Relaxed crystal structures

Rb3BiS4 (R3c), relaxed in r2SCAN:
{"group": "R3c", "cell": {"a": 11.848, "c": 13.231}, "sites": [["Rb", "18b", 0.3227, 0.2062, 0.1667], ["Bi", "6a", 0, 0, -0.0133], ["S", "6a", 0, 0, 0.1716], ["S", "18b", 0.2258, 0.0872, -0.0729]]}

Rb3PSe4 (R3c), relaxed in r2SCAN:
{"group": "R3c", "cell": {"a": 12.034, "c": 13.251}, "sites": [["Rb", "18b", 0.3202, 0.2154, 0.1667], ["P", "6a", 0, 0, -0.012], ["Se", "6a", 0, 0, 0.1543], ["Se", "18b", 0.1991, 0.0713, -0.068]]}

K3AsS4 (R3c), relaxed in r2SCAN:
{"group": "R3c", "cell": {"a": 11.147, "c": 12.56}, "sites": [["K", "18b", 0.3219, 0.2095, 0.1667], ["As", "6a", 0, 0, -0.0122], ["S", "6a", 0, 0, 0.1603], ["S", "18b", 0.2124, 0.0807, -0.0692]]}

Rb3AsSe4 (R3c), relaxed in r2SCAN:
{"group": "R3c", "cell": {"a": 12.091, "c": 13.426}, "sites": [["Rb", "18b", 0.3219, 0.2107, 0.1667], ["As", "6a", 0, 0, -0.0112], ["Se", "6a", 0, 0, 0.1616], ["Se", "18b", 0.2091, 0.078, -0.0689]]}

Cs3BiS4 (R3c), relaxed in r2SCAN:
{"group": "R3c", "cell": {"a": 12.504, "c": 13.57}, "sites": [["Cs", "18b", 0.3209, 0.2136, 0.1667], ["Bi", "6a", 0, 0, -0.0143], ["S", "6a", 0, 0, 0.1658], ["S", "18b", 0.2128, 0.0759, -0.0726]]}

Rb3AsSe4 (R3c), relaxed in PBEsol:
{"group": "R3c", "cell": {"a": 11.951, "c": 13.197}, "sites": [["Rb", "18b", 0.3221, 0.2095, 0.1667], ["As", "6a", 0, 0, -0.0104], ["Se", "6a", 0, 0, 0.1657], ["Se", "18b", 0.2117, 0.0796, -0.0697]]}
